Relaxed structures from a DFT study of an O vacancy in amorphous In-Ga-Zn oxide (In:Ga:Zn = 4:2:3)

They can include metastable forms and reference structures, such as a clean host or a free molecule. Learned potentials proposed many of the starting structures, and made any amorphous part.

A periodic cell (Ga16In32O95Zn24, charge +2), relaxed in r2SCAN:
167
Lattice="12.8314 0 0 0 12.8314 0 0 0 12.8314" pbc="T T T"
O 11.55 1.619 0.034
In 6.699 1.676 0.131
O 4.832 2.768 0.125
O 4.712 6.176 0.075
Zn 7.171 9.331 0.094
O 5.342 10.215 0.277
O 0.693 12.265 0.286
O 12.406 4.524 0.425
O 9.527 12.585 0.423
O 2.23 9.213 0.51
Zn 8.889 6.555 0.607
Zn 0.453 1.375 0.698
O 8.406 2.866 0.669
Zn 4.084 8.861 0.791
Zn 5.046 4.457 1.121
In 3.712 1.107 1.214
O 1.945 2.255 1.2
In 1.704 4.315 1.18
O 1.957 6.477 1.223
O 7.613 7.817 1.204
O 11.856 7.18 1.49
O 5.842 0.546 1.619
In 10.083 1.639 1.585
O 7.624 10.611 1.627
In 1.638 10.896 1.638
Zn 11.383 9.113 1.681
O 9.32 5.313 2.053
In 5.716 11.265 2.22
O 3.525 11.717 2.152
O 6.559 4.665 2.32
In 11.419 5.027 2.335
Zn 6.489 6.643 2.296
O 4.78 7.758 2.284
In 9.32 11.572 2.288
O 3.533 4.432 2.449
Ga 8.172 3.734 2.52
Zn 3.496 6.333 2.538
O 11.117 12.772 2.453
O 0.333 9.472 2.645
In 0.777 7.38 2.821
Zn 7.965 8.938 2.839
O 11.102 3.01 2.85
O 9.946 9.614 2.942
O 8.445 1.789 3.041
O 0.622 5.168 3.056
O 3.927 1.469 3.332
Zn 5.877 1.245 3.529
O 1.09 11.969 3.454
O 6.191 9.65 3.731
Ga 12.253 12.685 3.843
O 7.74 7.173 3.889
Zn 3.523 3.217 4.002
O 10.979 6.314 4.007
Ga 9.177 6.02 4.077
O 2.686 7.342 4.054
In 4.416 8.644 4.19
O 8.476 11.853 4.18
O 5.464 12.229 4.182
In 3.289 12.37 4.211
O 8.823 4.183 4.301
O 1.677 2.79 4.434
Ga 0.802 4.352 4.672
In 0.603 10.129 4.692
O 2.959 10.157 4.81
Ga 8.219 0.74 4.904
In 10.581 2.801 4.888
O 0.244 7.937 4.927
Zn 9.989 10.146 4.911
O 11.607 11.295 4.976
O 12.33 1.171 5.142
O 6.799 2.073 5.08
In 6.775 10.939 5.346
O 5.285 7.222 5.541
O 12.049 4.097 5.568
Ga 1.22 1.588 5.742
Zn 5.157 5.228 5.747
O 9.788 1.105 5.762
O 4.269 3.537 5.835
O 2.124 0.023 5.879
Zn 7.773 3.634 5.865
In 11.405 7.025 5.939
O 9.297 6.62 6.041
In 7.42 7.552 6.03
O 8.369 9.529 5.981
O 1.708 5.206 6.061
In 1.846 7.243 6.088
Zn 11.21 12.722 6.438
O 6.927 5.229 6.543
O 7.364 12.676 6.464
Zn 5.545 1.976 6.571
O 11.108 9.021 6.612
O 5.162 10.303 6.572
Ga 3.258 10.077 6.683
O 1.06 10.248 6.756
O 9.464 3.514 6.931
O 3.246 8.281 7.212
O 4.389 0.684 7.335
O 1.322 2.521 7.355
Ga 4.828 7.425 7.427
In 2.905 4.113 7.503
Zn 9.483 5.392 7.51
In 12.537 3.965 7.588
Zn 1.624 12.072 7.647
O 4.422 5.633 7.716
O 11.449 5.814 7.748
Ga 12.603 9.334 7.727
Zn 9.527 9.522 7.651
O 0.586 7.695 7.828
O 10.068 11.583 7.808
Ga 8.394 12.351 7.944
O 6.484 7.873 8.023
O 12.528 12.696 7.961
O 6.405 2.721 8.245
In 5.229 11.686 8.206
O 3.171 10.97 8.284
In 6.341 4.785 8.573
O 11.638 2.458 8.714
O 7.249 11.119 8.651
In 9.544 2.677 8.804
O 1.281 4.843 8.838
Ga 3.685 1.312 8.923
O 8.388 0.954 9.124
O 8.421 5.101 9.096
Ga 0.226 1.298 9.249
Ga 11.448 11.701 9.243
O 2.045 0.52 9.295
O 9.13 8.537 9.292
O 11.858 9.875 9.32
O 3.545 3.091 9.392
In 0.036 6.457 9.357
Ga 6.698 1.549 9.714
In 7.037 9.314 9.666
O 5.144 0.483 9.817
Zn 3.357 9.536 9.988
O 5.146 10.342 10.056
Zn 1.863 3.752 10.36
O 5.447 5.121 10.389
In 8.716 6.676 10.413
O 12.536 12.696 10.524
O 11.681 5.312 10.65
O 1.801 10.338 10.71
O 10.218 11.588 10.697
O 0.631 2.382 10.778
O 3.851 7.762 10.784
O 9.829 2.975 10.85
O 6.895 7.679 10.983
In 10.222 9.449 10.999
O 6.942 2.761 11.094
In 1.75 12.323 11.175
Zn 4.439 3.763 11.286
Ga 5.388 6.719 11.268
O 0.689 7.406 11.262
In 11.771 3.332 11.505
O 8.167 10.033 11.458
In 5.16 11.754 11.591
Zn 8.511 11.944 11.649
O 6.895 0.066 11.665
Ga 8.419 3.673 11.755
O 2.553 4.603 11.937
O 10.096 7.496 11.874
Zn 0.732 9.333 11.915
O 8.283 5.417 12.022
In 2.613 6.73 12.095
O 3.495 0.001 12.22
In 11.943 6.494 12.365
In 11.463 12.221 12.377
O 11.714 9.935 12.626

A periodic cell (Ga16In32O95Zn24, charge +2), relaxed in HSE06:
167
Lattice="12.8314 0 0 0 12.8314 0 0 0 12.8314" pbc="T T T"
O 11.548 1.62 0.043
In 6.697 1.679 0.118
O 4.845 2.772 0.112
O 4.694 6.149 0.057
Zn 7.17 9.348 0.119
O 5.34 10.232 0.294
O 0.689 12.256 0.297
O 12.4 4.532 0.435
O 9.56 12.563 0.44
O 2.224 9.234 0.528
O 8.41 2.854 0.642
Zn 8.875 6.533 0.617
Zn 0.451 1.358 0.718
Zn 4.077 8.885 0.801
Zn 5.054 4.45 1.131
In 3.716 1.121 1.205
O 1.948 2.263 1.175
In 1.701 4.316 1.176
O 1.939 6.473 1.209
O 7.623 7.819 1.213
O 11.854 7.174 1.487
O 5.831 0.566 1.616
In 10.084 1.639 1.585
O 7.62 10.629 1.646
Zn 11.388 9.11 1.684
In 1.634 10.897 1.653
O 9.326 5.299 2.064
In 5.718 11.286 2.222
O 3.517 11.716 2.156
O 6.574 4.666 2.321
In 11.418 5.032 2.338
Zn 6.502 6.649 2.318
O 4.779 7.754 2.28
In 9.318 11.58 2.304
O 3.525 4.44 2.437
Ga 8.184 3.73 2.525
Zn 3.476 6.344 2.517
O 11.101 12.786 2.485
O 0.338 9.457 2.658
O 11.103 3.018 2.839
In 0.772 7.374 2.822
Zn 7.96 8.947 2.845
O 9.944 9.63 2.94
O 8.459 1.819 3.023
O 0.615 5.177 3.056
O 3.914 1.461 3.321
Zn 5.865 1.242 3.53
O 1.076 11.944 3.463
O 6.175 9.658 3.733
O 7.757 7.173 3.902
Ga 12.245 12.665 3.859
Zn 3.502 3.21 3.982
O 10.977 6.295 4.022
O 2.674 7.354 4.042
Ga 9.178 6.006 4.1
In 4.412 8.637 4.179
O 8.448 11.877 4.166
O 5.455 12.227 4.176
In 3.291 12.36 4.198
O 8.835 4.175 4.318
O 1.658 2.796 4.407
Ga 0.797 4.358 4.67
In 0.603 10.116 4.693
O 2.971 10.153 4.805
Ga 8.219 0.737 4.929
In 10.59 2.797 4.859
O 0.236 7.927 4.934
Zn 9.995 10.125 4.912
O 11.606 11.278 4.988
O 12.344 1.149 5.149
O 6.804 2.058 5.084
In 6.767 10.942 5.34
O 5.297 7.229 5.521
O 12.056 4.063 5.569
O 9.8 1.124 5.745
Ga 1.233 1.594 5.719
Zn 5.165 5.226 5.741
O 4.257 3.544 5.817
O 2.152 0.038 5.864
Zn 7.789 3.626 5.888
In 11.399 7.016 5.941
O 1.716 5.218 6.041
In 7.428 7.552 6.034
O 8.367 9.53 5.977
O 9.298 6.615 6.054
In 1.837 7.247 6.08
Zn 11.217 12.725 6.448
O 6.926 5.233 6.532
O 7.384 12.654 6.464
Zn 5.511 1.998 6.559
O 11.111 8.998 6.621
O 5.166 10.338 6.578
Ga 3.274 10.08 6.672
O 1.055 10.239 6.743
O 9.456 3.511 6.978
O 3.255 8.279 7.166
O 1.355 2.544 7.312
O 4.401 0.686 7.365
Ga 4.832 7.425 7.395
In 2.907 4.12 7.486
Zn 9.501 5.389 7.537
In 12.554 3.945 7.578
Zn 1.629 12.075 7.629
O 4.422 5.639 7.697
O 11.476 5.798 7.733
Ga 12.61 9.322 7.723
Zn 9.534 9.518 7.655
O 0.604 7.693 7.845
O 10.063 11.591 7.822
O 6.471 7.895 8.003
Ga 8.382 12.333 7.958
O 12.534 12.672 7.98
O 6.381 2.764 8.219
In 5.215 11.69 8.221
O 3.168 10.967 8.271
In 6.349 4.82 8.562
O 11.664 2.415 8.662
O 7.225 11.126 8.67
In 9.596 2.616 8.797
O 1.282 4.837 8.815
Ga 3.684 1.315 8.941
O 8.367 0.964 9.1
O 8.387 5.193 9.092
Ga 11.451 11.679 9.25
O 2.044 0.523 9.315
Ga 0.218 1.268 9.276
O 9.11 8.563 9.306
O 11.852 9.862 9.308
O 3.532 3.094 9.383
In 0.05 6.442 9.35
Ga 6.685 1.599 9.662
In 7.027 9.325 9.675
O 5.163 0.509 9.831
Zn 3.355 9.536 10.007
O 5.135 10.361 10.073
Zn 1.849 3.74 10.339
O 5.442 5.129 10.37
In 8.687 6.71 10.433
O 12.541 12.677 10.54
O 11.737 5.304 10.661
O 1.802 10.344 10.724
O 10.226 11.577 10.707
O 0.6 2.39 10.769
O 9.855 3.01 10.817
O 3.833 7.759 10.806
O 6.865 7.688 10.974
In 10.216 9.448 11.005
O 6.967 2.744 11.078
In 1.754 12.313 11.188
Zn 4.419 3.786 11.283
Ga 5.369 6.716 11.262
O 0.694 7.397 11.265
In 11.774 3.341 11.537
O 8.17 10.018 11.469
In 5.16 11.763 11.606
O 6.891 0.029 11.736
Ga 8.431 3.665 11.737
Zn 8.514 11.926 11.687
O 2.53 4.596 11.925
O 10.111 7.494 11.853
Zn 0.74 9.322 11.923
O 8.309 5.408 12.014
In 2.604 6.705 12.089
O 3.492 -0.001 12.223
In 11.949 6.498 12.361
In 11.469 12.207 12.379
O 11.71 9.935 12.626

A periodic cell (Ga16In32O95Zn24), relaxed in r2SCAN:
167
Lattice="12.8314 0 0 0 12.8314 0 0 0 12.8314" pbc="T T T"
O 4.806 2.703 0.128
Zn 7.314 9.454 0.194
O 0.784 12.261 0.171
In 6.759 1.766 0.33
O 2.215 9.454 0.272
O 5.466 10.312 0.309
O 12.363 4.518 0.406
O 9.617 12.545 0.453
Zn 4.082 8.981 0.572
O 8.676 2.693 0.717
O 6.283 5.639 0.784
Zn 8.358 6.143 0.819
O 1.961 6.507 1.038
O 1.987 2.32 1.072
In 1.724 4.366 1.115
In 3.704 1.06 1.189
O 7.835 7.925 1.227
O 5.789 0.4 1.501
In 10.383 1.593 1.549
Zn 5.241 4.122 1.478
O 11.802 7.16 1.459
In 1.65 10.964 1.609
Zn 11.387 9.127 1.655
O 7.705 10.649 1.785
O 9.111 5.063 2.227
O 4.653 7.914 2.217
O 3.543 11.699 2.179
In 11.329 5.056 2.295
Zn 6.379 7.068 2.3
In 5.73 11.239 2.267
O 6.535 3.005 2.428
Zn 3.485 6.403 2.368
In 9.376 11.656 2.399
O 11.266 12.677 2.412
O 3.6 4.491 2.477
O 0.385 9.454 2.568
Ga 8.328 3.322 2.725
In 0.781 7.351 2.716
O 11.127 3.053 2.873
Zn 8.131 8.938 2.937
O 0.581 5.171 3.004
O 10.037 9.646 2.995
O 3.912 1.473 3.32
O 8.878 1.525 3.278
Zn 5.899 1.385 3.488
O 1.152 11.934 3.472
O 7.686 7.116 3.834
O 6.152 9.624 3.753
Ga 12.335 12.65 3.847
O 2.603 7.321 3.943
Zn 3.536 3.221 4.042
O 10.834 6.239 4
Ga 9.033 5.889 4.13
In 4.372 8.57 4.232
O 5.569 12.308 4.181
In 3.367 12.37 4.22
O 1.672 2.802 4.401
O 8.645 11.74 4.385
O 8.78 4.037 4.472
Ga 0.747 4.342 4.622
In 0.647 10.074 4.627
O 2.974 10.153 4.793
In 10.564 2.694 4.895
O 0.153 7.901 4.858
Zn 10.001 10.15 4.973
O 11.672 11.279 4.989
Ga 8.28 0.645 5.097
O 12.33 1.161 5.112
O 6.896 1.991 5.237
O 5.331 7.023 5.234
In 6.762 10.893 5.359
O 12.024 4.032 5.563
Ga 1.223 1.603 5.71
O 2.166 0.062 5.857
O 4.281 3.51 5.898
Zn 5.049 5.289 5.919
In 11.291 7.007 5.888
O 9.81 1.099 6.038
O 1.673 5.165 6.025
In 1.798 7.2 5.977
O 8.22 9.387 6.011
Zn 7.742 3.591 6.07
O 9.158 6.58 6.067
In 7.178 7.447 6.147
Zn 11.233 12.649 6.445
O 11.014 9.013 6.572
O 5.132 10.404 6.583
O 7.369 12.563 6.573
Zn 5.608 1.949 6.707
O 6.853 5.178 6.724
Ga 3.29 9.994 6.66
O 1.042 10.238 6.701
O 3.373 8.157 6.88
O 9.504 3.527 7.054
O 1.312 2.507 7.335
O 4.411 0.658 7.416
In 2.867 4.041 7.496
In 12.499 3.949 7.588
Zn 9.411 5.401 7.587
Ga 12.555 9.335 7.63
Zn 9.385 9.447 7.615
Zn 1.643 12.07 7.573
O 11.41 5.821 7.722
O 0.552 7.699 7.721
O 10.062 11.499 7.83
O 4.332 5.544 7.889
O 12.549 12.675 7.938
Ga 8.374 12.218 8.063
O 6.135 7.804 8.232
Ga 4.322 7.363 8.316
O 3.119 10.889 8.268
In 5.232 11.648 8.28
O 6.416 2.709 8.448
O 11.758 2.421 8.817
In 9.635 2.457 8.76
O 1.264 4.831 8.812
In 6.298 4.8 8.778
O 7.209 11.008 8.765
Ga 3.713 1.277 9.013
O 8.392 0.854 9.196
O 8.37 5.17 9.189
Ga 11.485 11.691 9.216
O 2.082 0.433 9.287
Ga 0.326 1.215 9.317
In 0.031 6.499 9.285
O 8.999 8.562 9.259
O 11.946 9.877 9.287
O 3.54 3.057 9.455
O 3.22 7.785 9.744
In 6.915 9.173 9.794
O 5.17 0.458 9.89
Ga 6.766 1.515 9.943
Zn 3.151 9.712 9.938
O 5.054 10.329 10.168
Zn 1.864 3.777 10.344
In 8.914 6.662 10.467
O 12.63 12.602 10.501
O 11.85 5.236 10.592
O 5.416 5.179 10.652
O 10.253 11.642 10.672
O 9.889 2.823 10.783
O 0.737 2.332 10.886
In 10.196 9.534 10.881
In 1.861 11.81 11.068
O 7.029 2.857 11.248
O 0.662 7.476 11.187
O 7.117 7.522 11.179
Zn 4.415 3.691 11.348
In 11.78 3.318 11.448
O 10.48 7.603 11.427
O 8.164 10.102 11.458
O 6.975 0.228 11.651
In 2.62 6.804 11.665
In 5.227 11.841 11.66
Zn 8.557 12.019 11.677
Ga 8.62 3.571 11.834
O 2.627 4.694 11.863
Ga 5.863 6.422 11.934
Zn 0.676 9.355 11.882
O 9.053 5.297 12.104
O 3.441 12.777 12.192
In 11.952 6.453 12.322
O 4.414 7.438 12.313
In 11.544 12.2 12.389
O 11.728 9.973 12.618
Zn 0.813 1.417 12.793
O 11.694 1.581 12.756

A periodic cell (Ga16In32O95Zn24), relaxed in HSE06:
167
Lattice="12.8314 0 0 0 12.8314 0 0 0 12.8314" pbc="T T T"
O 4.822 2.708 0.117
Zn 7.304 9.458 0.199
O 0.777 12.252 0.182
In 6.761 1.759 0.315
O 2.209 9.465 0.291
O 5.455 10.323 0.313
O 12.355 4.53 0.418
O 9.638 12.525 0.459
Zn 4.078 8.978 0.57
O 8.674 2.677 0.701
O 6.274 5.652 0.783
Zn 8.342 6.126 0.835
O 1.942 6.498 1.042
O 1.999 2.338 1.05
In 1.726 4.373 1.113
In 3.715 1.079 1.183
O 7.832 7.925 1.23
O 5.786 0.412 1.497
In 10.372 1.58 1.549
Zn 5.251 4.12 1.474
O 11.803 7.153 1.456
In 1.653 10.963 1.619
Zn 11.394 9.121 1.663
O 7.696 10.663 1.784
O 9.116 5.05 2.234
O 4.647 7.911 2.227
O 3.537 11.701 2.188
In 11.329 5.054 2.303
Zn 6.375 7.076 2.299
In 5.729 11.251 2.262
O 6.547 3.013 2.428
Zn 3.463 6.413 2.368
In 9.371 11.649 2.398
O 11.242 12.682 2.438
O 3.605 4.5 2.464
O 0.392 9.437 2.581
Ga 8.335 3.316 2.731
In 0.774 7.343 2.724
O 11.11 3.051 2.855
Zn 8.126 8.939 2.931
O 0.571 5.174 3.01
O 10.029 9.652 2.988
O 3.914 1.472 3.309
O 8.87 1.524 3.261
Zn 5.904 1.389 3.48
O 1.14 11.906 3.475
O 7.69 7.103 3.834
O 6.141 9.636 3.751
O 2.592 7.335 3.947
Ga 12.33 12.63 3.853
Zn 3.532 3.223 4.027
O 10.832 6.224 4.011
Ga 9.033 5.878 4.14
In 4.374 8.57 4.224
O 5.566 12.305 4.171
In 3.378 12.368 4.211
O 1.671 2.813 4.382
O 8.637 11.742 4.371
O 8.799 4.026 4.478
Ga 0.753 4.35 4.627
In 0.65 10.063 4.63
O 2.988 10.146 4.799
In 10.586 2.685 4.867
O 0.147 7.893 4.873
Zn 9.995 10.158 4.967
O 11.674 11.267 4.997
Ga 8.288 0.644 5.093
O 12.352 1.146 5.103
O 6.901 1.982 5.244
O 5.337 7.049 5.248
In 6.759 10.897 5.353
O 12.036 4.003 5.561
Ga 1.24 1.608 5.687
O 2.187 0.07 5.839
O 4.274 3.526 5.891
Zn 5.06 5.304 5.933
In 11.282 7.002 5.89
O 9.831 1.109 5.998
O 1.683 5.184 6.013
In 1.792 7.212 5.982
O 8.212 9.386 6.011
Zn 7.761 3.582 6.079
O 9.155 6.576 6.071
In 7.184 7.449 6.144
Zn 11.245 12.655 6.449
O 11.011 8.994 6.578
O 5.144 10.426 6.59
O 7.397 12.55 6.559
Zn 5.59 1.968 6.704
O 6.856 5.175 6.723
Ga 3.316 9.99 6.655
O 1.031 10.227 6.691
O 3.361 8.157 6.89
O 9.489 3.516 7.1
O 1.336 2.53 7.294
O 4.42 0.658 7.435
In 2.868 4.054 7.485
In 12.512 3.93 7.576
Zn 9.42 5.395 7.599
Ga 12.554 9.324 7.626
Zn 9.388 9.443 7.614
Zn 1.645 12.07 7.556
O 11.427 5.801 7.705
O 0.553 7.693 7.738
O 10.058 11.51 7.837
O 4.337 5.545 7.897
O 12.551 12.658 7.952
Ga 8.369 12.219 8.066
O 6.13 7.829 8.228
Ga 4.328 7.365 8.315
O 3.119 10.888 8.252
In 5.223 11.654 8.288
O 6.391 2.723 8.451
In 9.672 2.434 8.775
O 11.776 2.392 8.78
O 1.258 4.823 8.793
In 6.307 4.804 8.775
O 7.194 11.031 8.775
Ga 3.709 1.281 9.02
O 8.388 0.871 9.18
O 8.347 5.239 9.185
Ga 11.485 11.674 9.218
O 2.076 0.442 9.293
Ga 0.316 1.194 9.342
In 0.03 6.48 9.277
O 8.985 8.582 9.268
O 11.936 9.867 9.275
O 3.524 3.057 9.45
O 3.241 7.785 9.752
In 6.911 9.192 9.786
O 5.169 0.473 9.899
Ga 6.761 1.524 9.925
Zn 3.155 9.714 9.927
O 5.057 10.349 10.169
Zn 1.846 3.769 10.331
In 8.874 6.692 10.489
O 12.628 12.588 10.511
O 11.907 5.228 10.615
O 5.439 5.172 10.655
O 10.261 11.626 10.678
O 9.919 2.869 10.775
O 0.713 2.333 10.892
In 10.192 9.527 10.882
In 1.869 11.815 11.082
O 7.054 2.834 11.24
O 0.669 7.471 11.187
O 7.083 7.549 11.181
Zn 4.4 3.702 11.338
O 10.489 7.591 11.397
In 11.79 3.328 11.491
O 8.173 10.09 11.465
In 2.614 6.795 11.65
O 6.97 0.21 11.662
In 5.221 11.847 11.663
Zn 8.556 12.003 11.697
Ga 8.627 3.568 11.83
O 2.612 4.699 11.847
Ga 5.85 6.427 11.933
Zn 0.677 9.347 11.899
O 9.011 5.304 12.096
O 3.444 12.781 12.205
In 11.958 6.463 12.32
O 4.389 7.415 12.33
In 11.547 12.187 12.385
O 11.725 9.968 12.619
Zn 0.802 1.408 12.816
O 11.687 1.576 12.769

A periodic cell (Ga16In32O95Zn24), relaxed in r2SCAN:
167
Lattice="12.8314 0 0 0 12.8314 0 0 0 12.8314" pbc="T T T"
Zn 0.664 1.542 0.139
O 4.806 2.696 0.165
Zn 7.326 9.417 0.206
O 0.767 12.34 0.225
In 6.743 1.746 0.303
O 12.386 4.51 0.349
O 5.472 10.301 0.32
O 2.195 9.383 0.418
O 9.601 12.546 0.459
Zn 4.071 8.978 0.607
O 8.62 2.698 0.696
O 6.279 5.635 0.801
Zn 8.351 6.108 0.846
O 2 2.328 1.108
In 1.724 4.382 1.108
O 1.978 6.504 1.053
In 3.711 1.054 1.224
O 7.851 7.901 1.264
In 10.329 1.6 1.476
Zn 5.252 4.118 1.507
O 11.809 7.15 1.46
O 5.819 0.421 1.551
In 1.644 10.96 1.619
Zn 11.379 9.118 1.66
O 7.716 10.642 1.793
O 4.68 7.896 2.243
O 3.547 11.73 2.178
O 9.106 5.03 2.28
In 11.35 5.08 2.261
Zn 6.4 7.045 2.342
In 5.742 11.239 2.269
Zn 3.494 6.401 2.376
In 9.392 11.638 2.405
O 11.258 12.702 2.398
O 6.524 3.033 2.521
O 3.599 4.488 2.486
O 0.348 9.459 2.607
O 11.255 3.041 2.717
In 0.8 7.368 2.712
Ga 8.307 3.337 2.77
O 0.584 5.181 3.013
Zn 8.132 8.925 2.962
O 10.034 9.639 3.018
O 8.98 1.602 3.302
O 3.908 1.468 3.351
Zn 5.895 1.376 3.51
O 1.161 11.912 3.48
O 6.179 9.618 3.755
Ga 12.335 12.601 3.823
O 7.717 7.086 3.879
Zn 3.506 3.224 4.03
O 10.857 6.227 4.011
O 2.617 7.313 3.965
Ga 9.068 5.861 4.183
In 4.399 8.556 4.249
O 5.579 12.297 4.197
In 3.376 12.36 4.236
O 1.647 2.804 4.416
O 8.677 11.807 4.398
O 8.876 4.001 4.565
Ga 0.704 4.338 4.625
In 10.658 2.584 4.662
In 0.644 10.059 4.657
O 2.997 10.151 4.8
O 0.159 7.889 4.872
Zn 10.028 10.117 4.992
O 11.662 11.284 5.004
O 12.327 1.125 5.079
Ga 8.297 0.668 5.174
O 6.922 2.002 5.255
O 5.357 7.015 5.256
In 6.809 10.89 5.353
O 11.974 3.952 5.55
Ga 1.22 1.581 5.707
O 2.154 0.042 5.861
O 4.255 3.504 5.885
Zn 5.065 5.264 5.889
In 11.296 6.995 5.913
In 1.797 7.189 5.988
O 8.26 9.373 6.007
O 9.809 1.276 6.101
Zn 7.798 3.568 6.119
O 1.588 5.149 6.07
O 9.177 6.479 6.126
In 7.216 7.415 6.178
Zn 11.209 12.698 6.449
O 11.012 9.004 6.568
O 5.198 10.361 6.581
O 7.395 12.554 6.596
Zn 5.581 1.996 6.686
O 6.858 5.13 6.705
Ga 3.351 9.989 6.65
O 1.034 10.223 6.724
O 3.378 8.15 6.882
O 1.307 2.475 7.343
O 4.426 0.658 7.375
In 2.864 4.033 7.506
In 12.533 3.946 7.569
Zn 9.439 5.187 7.583
Zn 9.409 9.473 7.638
Zn 1.644 12.03 7.587
O 11.398 5.762 7.696
O 0.519 7.675 7.722
Ga 12.547 9.328 7.653
O 4.349 5.514 7.849
O 10.07 11.554 7.809
O 12.562 12.696 7.922
Ga 8.388 12.255 8.114
O 6.164 7.775 8.223
O 3.179 10.917 8.224
Ga 4.356 7.323 8.283
In 5.27 11.654 8.25
O 6.35 2.726 8.441
In 9.523 2.66 8.539
O 11.737 2.475 8.827
O 1.276 4.806 8.843
In 6.283 4.814 8.781
O 7.236 11.019 8.791
Ga 3.753 1.29 8.972
O 8.399 0.933 9.161
Ga 0.308 1.266 9.244
O 8.313 5.29 9.156
O 11.829 9.876 9.249
Ga 11.487 11.713 9.211
O 2.097 0.479 9.27
In 0.044 6.477 9.294
O 9.004 8.578 9.273
O 3.555 3.055 9.448
O 3.263 7.663 9.716
In 6.931 9.166 9.795
Zn 3.22 9.597 9.814
O 5.182 0.437 9.861
Ga 6.773 1.525 9.912
O 5.067 10.299 10.143
Zn 1.897 3.748 10.377
O 11.743 5.272 10.548
In 8.923 6.68 10.493
O 12.592 12.675 10.481
O 1.654 10.307 10.592
O 9.816 2.859 10.674
O 5.413 5.198 10.665
O 10.248 11.648 10.671
O 0.739 2.326 10.884
In 10.203 9.541 10.89
In 1.815 12.239 11.139
O 6.973 2.857 11.232
O 0.671 7.412 11.2
O 7.118 7.547 11.216
In 11.729 3.302 11.284
Zn 4.459 3.694 11.375
O 10.444 7.626 11.513
O 8.16 10.105 11.477
O 6.97 0.215 11.643
In 5.262 11.789 11.629
In 2.639 6.785 11.653
Zn 8.556 12.015 11.678
Ga 8.592 3.56 11.79
O 2.662 4.676 11.884
Zn 0.685 9.337 11.921
Ga 5.863 6.437 11.952
O 9.01 5.285 12.11
O 3.519 12.789 12.206
In 11.946 6.438 12.309
O 4.412 7.45 12.33
In 11.535 12.195 12.376
O 11.62 1.593 12.676
O 11.72 9.992 12.655
